Relaxed surfaces of Tb2InGe2 (P4/mbm)

Miller indices refer to the conventional cell with roughly a = 7.3 Å, c = 4.2 Å. A slab's termination, or an adsorbate's site, needn't be the most stable one. Unless it was free, the lattice is the bulk crystal's, which may come from another functional.

A (100) slab (16 Ge, 8 In and 16 Tb atoms), relaxed in r2SCAN:
40
Lattice="4.2103 0 0 0 14.7086 0 0 0 30.0886" pbc="T T F"
In 2.105 14.593 7.85
Ge 2.105 4.32 8.72
Ge 2.105 11.829 8.697
Tb 0 2.318 8.987
Tb 0 9.901 9.149
Tb 0 5.921 10.043
Tb 0 13.357 10.186
Ge 2.105 8.211 10.372
Ge 2.105 0.879 10.596
In 2.105 3.659 11.356
In 2.105 11.028 11.396
Ge 2.105 6.493 12.246
Ge 2.105 13.826 12.374
Tb 0 1.312 12.747
Tb 0 8.674 12.658
Tb 0 5.002 13.742
Tb 0 12.336 13.788
Ge 2.105 10.148 14.144
Ge 2.105 2.813 14.151
In 2.105 7.362 14.992
In 2.105 14.701 15.096
Ge 2.105 4.541 15.937
Ge 2.105 11.915 15.944
Tb 0 2.352 16.347
Tb 0 9.727 16.3
Tb 0 6.042 17.342
Tb 0 13.388 17.431
Ge 2.105 8.237 17.715
Ge 2.105 0.861 17.843
In 2.105 3.695 18.733
In 2.105 11.035 18.693
Ge 2.105 6.475 19.493
Ge 2.105 13.852 19.717
Tb 0 8.705 19.903
Tb 0 1.433 20.046
Tb 0 12.162 20.94
Tb 0 5.036 21.101
Ge 2.105 3.034 21.368
Ge 2.105 10.234 21.392
In 2.105 7.47 22.239

A (100) slab (8 Ge, 4 In and 8 Tb atoms), relaxed in r2SCAN with the first 7 atoms held:
20
Lattice="4.2103 0 0 0 7.3543 0 0 0 29.2005" pbc="T T F"
Ge 2.105 6.466 12.255
Tb 0 1.312 12.68
Tb 0 4.99 13.732
Ge 2.105 2.789 14.156
In 2.105 0 15.044
Ge 2.105 4.565 15.932
Tb 0 2.365 16.357
In 2.105 7.182 7.77
Ge 2.105 4.367 8.628
Tb 0 2.328 8.89
Tb 0 5.923 10.086
Ge 2.105 0.876 10.489
In 2.105 3.653 11.316
Tb 0 6.046 17.387
Ge 2.105 0.864 17.803
In 2.105 3.693 18.7
Ge 2.105 6.494 19.662
Tb 0 1.36 20.006
Tb 0 4.842 20.916
Ge 2.105 2.934 21.348

A (210) slab (32 Ge, 16 In and 32 Tb atoms), relaxed in r2SCAN:
80
Lattice="4.2103 0 0 0 32.8893 0 0 0 28.5357" pbc="T T F"
In 2.105 31.416 7.857
Ge 2.105 11.819 8.217
Ge 2.105 28.485 8.194
Ge 2.105 24.242 8.256
Ge 2.105 7.58 8.36
Tb 0 26.329 8.644
Tb 0 9.673 8.668
Tb 0 17.368 9.207
Tb 0 0.679 9.309
In 2.105 19.806 9.309
In 2.105 3.267 9.399
Tb 0 22.569 9.41
Tb 0 5.95 9.551
Tb 0 13.237 9.806
Ge 2.105 15.454 10.011
Tb 0 29.783 9.961
Ge 2.105 11.071 10.56
Ge 2.105 27.676 10.587
Ge 2.105 31.81 10.669
In 2.105 24.768 10.918
In 2.105 8.177 11.015
Ge 2.105 17.69 11.274
Ge 2.105 1.282 11.427
Ge 2.105 21.812 11.396
Ge 2.105 5.255 11.583
Tb 0 19.652 12.066
Tb 0 3.167 12.278
In 2.105 13.166 12.438
Tb 0 10.418 12.532
Tb 0 15.821 12.483
Tb 0 26.945 12.548
In 2.105 29.636 12.638
Tb 0 32.332 12.802
Tb 0 23.16 13.185
Tb 0 6.665 13.325
Ge 2.105 21.013 13.777
Ge 2.105 25.131 13.832
Ge 2.105 8.643 13.922
Ge 2.105 4.526 14.027
In 2.105 18.076 14.144
In 2.105 1.657 14.391
Ge 2.105 15.208 14.508
Ge 2.105 11.09 14.613
Ge 2.105 27.492 14.704
Ge 2.105 31.61 14.759
Tb 0 13.068 15.21
Tb 0 29.463 15.351
Tb 0 20.291 15.733
In 2.105 22.987 15.897
Tb 0 9.316 16.003
Tb 0 25.678 15.988
Tb 0 3.912 16.053
In 2.105 6.568 16.098
Tb 0 16.566 16.258
Tb 0 0.081 16.469
Ge 2.105 14.479 16.953
Ge 2.105 18.451 17.109
Ge 2.105 30.811 17.14
Ge 2.105 2.043 17.262
In 2.105 11.557 17.52
In 2.105 27.855 17.618
Ge 2.105 20.813 17.866
Ge 2.105 24.947 17.949
Ge 2.105 8.662 17.976
Ge 2.105 4.279 18.525
Tb 0 22.84 18.575
Tb 0 6.496 18.729
Tb 0 13.784 18.985
In 2.105 16.467 19.136
Tb 0 30.054 19.125
Tb 0 19.055 19.227
In 2.105 32.817 19.227
Tb 0 2.365 19.329
Tb 0 10.061 19.868
Tb 0 26.294 19.892
Ge 2.105 12.154 20.176
Ge 2.105 7.915 20.318
Ge 2.105 24.138 20.342
Ge 2.105 28.381 20.28
In 2.105 21.207 20.678

A (110) slab (12 Ge, 6 In and 12 Tb atoms), relaxed in r2SCAN:
30
Lattice="4.2103 0 0 0 10.4005 0 0 0 30.9808" pbc="T T F"
In 2.105 10.381 7.894
Tb 0 2.332 8.513
Ge 2.105 7.809 9.09
Ge 2.105 3.88 9.896
Tb 0 6.019 10.226
Ge 2.105 1.398 10.391
Tb 0 9.617 10.384
Ge 2.105 7.823 11.608
Tb 0 2.696 12.124
In 2.105 5.221 12.795
In 2.105 0.021 12.921
Tb 0 7.797 13.672
Ge 2.105 2.611 14.225
Tb 0 0.762 15.49
Tb 0 4.463 15.49
Ge 2.105 6.529 15.49
Ge 2.105 9.048 15.49
Ge 2.105 2.611 16.756
Tb 0 7.797 17.309
In 2.105 0.021 18.06
In 2.105 5.221 18.185
Tb 0 2.696 18.857
Ge 2.105 7.823 19.373
Ge 2.105 1.398 20.59
Tb 0 9.617 20.597
Tb 0 6.019 20.754
Ge 2.105 3.88 21.085
Ge 2.105 7.809 21.891
Tb 0 2.332 22.468
In 2.105 10.381 23.087

A (310) slab (20 Ge, 10 In and 20 Tb atoms), relaxed in r2SCAN:
50
Lattice="4.2103 0 0 0 23.2563 0 0 0 25.8848" pbc="T T F"
Ge 2.105 20.79 7.883
Tb 0 13.842 7.958
Tb 0 9.691 8.102
Ge 2.105 7.703 8.239
Ge 2.105 1.745 8.301
In 2.105 16.248 8.332
In 2.105 4.719 8.438
Ge 2.105 11.794 8.524
Tb 0 22.813 8.52
Tb 0 18.994 8.83
Ge 2.105 13.904 10.013
Tb 0 6.67 10.125
Tb 0 2.852 10.231
Ge 2.105 0.674 10.591
In 2.105 9.301 10.577
In 2.105 20.972 10.596
Ge 2.105 17.947 10.697
Tb 0 11.931 11.013
Tb 0 15.745 11.082
Ge 2.105 4.727 11.283
Ge 2.105 6.97 12.378
Tb 0 22.952 12.44
Tb 0 19.076 12.612
In 2.105 2.326 12.942
Ge 2.105 11.044 12.899
In 2.105 13.954 12.942
Ge 2.105 16.863 12.986
Tb 0 8.832 13.273
Tb 0 4.955 13.444
Ge 2.105 20.937 13.507
Ge 2.105 23.181 14.601
Tb 0 12.163 14.803
Tb 0 15.977 14.871
Ge 2.105 9.961 15.187
Ge 2.105 3.977 15.293
In 2.105 6.936 15.289
In 2.105 18.607 15.308
Tb 0 1.799 15.653
Tb 0 21.238 15.76
Ge 2.105 14.003 15.871
Tb 0 8.914 17.055
Tb 0 5.094 17.364
Ge 2.105 16.114 17.361
In 2.105 23.188 17.446
Ge 2.105 2.906 17.584
In 2.105 11.659 17.553
Ge 2.105 20.204 17.645
Tb 0 18.216 17.783
Tb 0 14.065 17.927
Ge 2.105 7.117 18.001

A (211) slab (32 Ge, 16 In and 32 Tb atoms), relaxed in r2SCAN:
80
Lattice="11.18 0 0 -4.8377 15.717 0 0 0 25.7475" pbc="T T F"
In 1.76 0.55 7.804
Ge 5.371 3.858 8.644
Ge -1.345 7.782 8.574
Ge -2.632 11.754 8.603
Ge 1.799 15.643 8.577
In -0.813 4.953 8.727
Tb 1.551 7.263 8.721
Tb 4.656 15.117 8.722
In 2.334 12.8 8.756
Tb 7.264 6.202 8.937
Tb -0.757 14.106 8.879
Tb 5.427 11.49 9.146
Tb 2.286 3.598 9.154
Ge 4.13 5.939 9.22
Ge -3.896 13.847 9.18
Ge -0.294 2.013 9.282
Ge 2.862 9.902 9.281
Tb 7.895 2.562 9.491
Tb -0.132 10.422 9.465
In 7.764 9.295 9.657
In 4.638 1.44 9.837
Tb 4.835 8.25 10.984
Tb 1.629 0.374 11.175
Ge 8.575 4.82 11.214
Ge 1.79 8.727 11.235
Ge 0.548 12.695 11.198
Ge 9.793 0.861 11.268
Tb -0.814 7.301 11.502
Tb 2.338 15.167 11.514
In 2.361 5.869 11.603
Tb -2.526 12.347 11.62
In 5.488 13.754 11.592
Tb 5.488 4.482 11.67
Ge 7.332 6.913 11.873
Ge 6.128 10.829 11.891
Ge -0.672 14.779 11.862
Ge 2.94 2.982 11.972
Tb -0.095 3.536 12.088
Tb 3.069 11.402 12.057
In -0.09 10.292 12.849
In 7.936 2.447 12.898
Tb 4.778 1.337 13.691
Tb 7.941 9.203 13.66
Ge 4.906 9.757 13.776
Ge 1.719 1.91 13.856
Ge 0.515 5.826 13.874
Ge 3.682 13.677 13.885
Tb 10.373 0.392 14.128
In 5.486 6.87 14.144
Tb 2.359 8.257 14.077
Tb 8.661 5.438 14.246
Tb 0.671 13.289 14.233
In -2.479 14.702 14.156
Ge 7.299 0.044 14.55
Ge 6.056 4.012 14.512
Ge -0.728 7.919 14.533
Ge -1.946 11.878 14.48
Tb 6.218 12.365 14.572
Tb 3.012 4.489 14.764
In 3.209 11.299 15.91
In 0.083 3.444 16.09
Tb 7.979 2.317 16.283
Tb -0.048 10.177 16.257
Ge 4.984 2.837 16.466
Ge 3.717 6.799 16.527
Ge -3.039 10.726 16.465
Tb 2.419 1.249 16.602
Tb 5.561 9.141 16.593
Ge -4.274 14.609 16.567
Tb 0.582 6.536 16.81
Tb 3.766 14.35 16.868
Tb 6.296 5.476 17.026
In 8.66 7.786 17.02
Tb -1.647 13.339 17.026
In 0.676 15.656 16.991
Ge 10.479 0.985 17.145
Ge 2.476 8.881 17.104
Ge 9.192 4.957 17.174
Ge 1.211 12.813 17.171
In 6.086 12.189 17.944

A (201) slab (16 Ge, 8 In and 16 Tb atoms), relaxed in r2SCAN:
40
Lattice="7.3543 0 0 0 11.18 0 0 0 25.0265" pbc="T T F"
Ge 4.584 5.266 7.726
Ge 6.447 10.856 7.726
Tb 5.031 2.241 8.029
Tb 6.001 7.831 8.029
In 0.011 4.704 8.089
In 3.667 10.294 8.089
Tb 1.295 1.491 8.771
Tb 2.382 7.081 8.771
Ge 2.788 4.046 8.946
Ge 0.889 9.636 8.946
Ge 6.532 2.944 10.417
Ge 4.499 8.534 10.417
Tb 4.99 5.452 10.775
Tb 6.041 11.042 10.775
In 3.685 2.274 11.06
In 7.347 7.864 11.06
Tb 1.322 4.752 11.522
Tb 2.355 10.342 11.522
Ge 0.871 1.71 11.786
Ge 2.807 7.3 11.786
Ge 4.548 0.547 13.241
Ge 6.484 6.137 13.241
Tb 6.032 3.095 13.505
Tb 5 8.685 13.505
In 3.67 5.573 13.967
In 0.008 11.163 13.967
Tb 2.364 2.395 14.252
Tb 1.313 7.985 14.252
Ge 0.822 4.903 14.61
Ge 2.855 10.493 14.61
Ge 4.566 3.801 16.081
Ge 6.466 9.391 16.081
Tb 4.973 0.766 16.256
Tb 6.059 6.356 16.256
In 7.344 3.143 16.937
In 3.688 8.733 16.937
Tb 1.354 0.016 16.998
Tb 2.323 5.606 16.998
Ge 2.77 2.581 17.301
Ge 0.907 8.171 17.301

A (221) slab (20 Ge, 10 In and 20 Tb atoms), relaxed in r2SCAN with the first 19 atoms held:
50
Lattice="10.4005 0 0 5.2003 9.8969 0 0 0 25.8458" pbc="T T F"
Ge 7.8 6.929 11.444
Ge 2.6 1.935 11.519
Tb 5.944 9.381 11.481
Tb 9.656 9.381 11.481
Tb 7.8 4.041 12.115
Ge 6.544 1.275 12.588
Ge 9.056 1.275 12.588
In 5.2 6.223 12.588
In 10.401 6.223 12.588
Tb 13.001 8.405 13.061
Ge 2.6 0.615 13.656
Tb 4.456 3.066 13.694
Tb 11.145 3.066 13.694
Ge 13.001 5.517 13.731
Tb 7.8 7.623 14.327
Ge 6.544 4.857 14.8
Ge 9.056 4.857 14.8
In 5.2 9.805 14.8
In 10.401 9.805 14.8
Tb 13.001 6.65 7.868
In 5.173 8.859 8.102
In 10.428 8.859 8.102
Ge 3.85 3.985 8.165
Ge 11.751 3.985 8.165
Tb 2.6 1.29 8.69
Ge 7.8 3.372 9.094
Ge 7.8 8.144 9.153
Tb 5.954 5.706 9.348
Tb 9.647 5.706 9.348
Tb 7.8 0.501 9.908
In 5.284 2.5 10.077
In 10.317 2.5 10.077
Ge 11.723 7.616 10.343
Ge 14.278 7.616 10.343
Tb 2.6 4.82 10.913
Tb 7.8 2.096 15.211
Ge 2.6 4.24 15.911
Ge 13.001 9.13 15.852
Tb 4.44 6.622 16.028
Tb 11.161 6.622 16.028
Tb 2.6 1.304 16.496
Ge 6.558 8.477 17.096
Ge 9.043 8.477 17.096
In 5.199 3.543 17.236
In 10.402 3.543 17.236
Tb 7.8 5.609 17.409
Tb 6.014 0.378 17.925
Tb 9.587 0.378 17.925
Ge 13.001 7.969 18.03
Ge 7.8 2.758 18.168

A (301) slab (40 Ge, 20 In and 40 Tb atoms), relaxed in r2SCAN:
100
Lattice="14.6159 0 0 0 14.7086 0 0 0 25.9725" pbc="T T F"
In 14.426 11.135 7.823
Tb 11.864 1.173 8.038
Tb 11.982 8.73 7.961
Ge 9.524 2.797 8.067
Ge 9.448 10.15 8.059
Ge 13.93 6.679 8.498
Ge 13.961 13.891 8.454
In 8.902 14.668 8.513
In 9.011 7.363 8.574
Tb 11.464 5.067 8.778
Tb 11.424 12.358 8.793
Tb 6.574 2.309 8.867
Tb 6.549 9.71 8.902
Ge 4.018 0.872 9.066
Ge 4.03 8.266 9.079
In 3.498 11.083 9.337
Ge 8.488 4.583 9.432
Ge 8.498 11.916 9.524
In 3.6 3.658 9.578
Tb 1.118 1.203 9.811
Tb 5.976 6.072 9.787
Tb 1.102 8.654 9.819
Tb 5.967 13.384 9.768
Ge 13.197 2.822 9.971
Ge 13.118 10.157 10.212
Tb 0.536 5.014 10.633
Ge 3.074 6.51 10.558
Ge 3.095 13.799 10.577
Tb 0.555 12.364 10.819
In 12.673 7.346 10.853
In 12.686 14.696 10.86
Tb 10.216 2.361 11.008
Tb 10.193 9.744 11.038
Ge 7.685 0.831 11.124
Ge 7.698 8.185 11.11
Ge 12.243 4.5 11.62
Ge 12.222 11.909 11.721
In 7.199 3.661 11.859
Tb 9.68 6.019 11.869
In 7.116 11.029 11.878
Tb 9.67 13.395 11.868
Tb 4.757 1.295 12.007
Ge 2.228 2.839 12.094
Tb 4.749 8.687 12.052
Ge 2.211 10.196 12.228
Ge 6.764 6.511 12.692
Ge 6.762 13.843 12.692
Tb 4.209 4.997 12.883
In 1.757 0 12.986
Tb 13.925 2.366 13.006
In 1.757 7.354 12.986
Tb 4.206 12.343 12.967
Tb 13.921 9.712 13.089
Ge 11.369 0.865 13.28
Ge 11.366 8.197 13.28
Ge 1.303 4.513 13.745
Tb 13.382 6.022 13.92
Ge 1.286 11.87 13.879
Tb 13.373 13.414 13.965
Tb 8.46 1.314 14.104
In 11.014 3.68 14.094
Tb 8.451 8.689 14.104
In 10.931 11.047 14.114
Ge 5.908 2.8 14.251
Ge 5.887 10.208 14.352
Ge 10.446 13.877 14.849
Tb 7.938 4.965 14.934
Ge 10.433 6.523 14.863
Tb 7.914 12.347 14.965
In 5.445 0.013 15.113
In 5.457 7.363 15.119
Tb 2.96 2.344 15.154
Tb 2.978 9.695 15.34
Ge 0.419 0.909 15.396
Ge 0.44 8.199 15.414
Ge 5.013 4.552 15.76
Ge 4.934 11.887 16.001
Tb 12.163 1.324 16.204
Tb 2.413 6.055 16.153
Tb 12.154 8.636 16.186
Tb 2.397 13.505 16.162
Ge 9.632 2.793 16.449
In 14.531 11.05 16.394
Ge 9.643 10.126 16.541
In 0.017 3.625 16.635
Ge 14.101 6.443 16.894
Ge 14.113 13.837 16.906
Tb 11.581 4.999 17.071
Tb 11.556 12.399 17.105
Tb 6.707 2.351 17.179
Tb 6.666 9.642 17.195
In 9.12 7.345 17.399
In 9.229 0.04 17.46
Ge 4.169 0.818 17.518
Ge 4.2 8.03 17.475
Ge 8.682 4.558 17.913
Ge 8.607 11.912 17.905
Tb 6.267 13.536 17.934
Tb 6.148 5.979 18.012
In 3.704 3.574 18.15
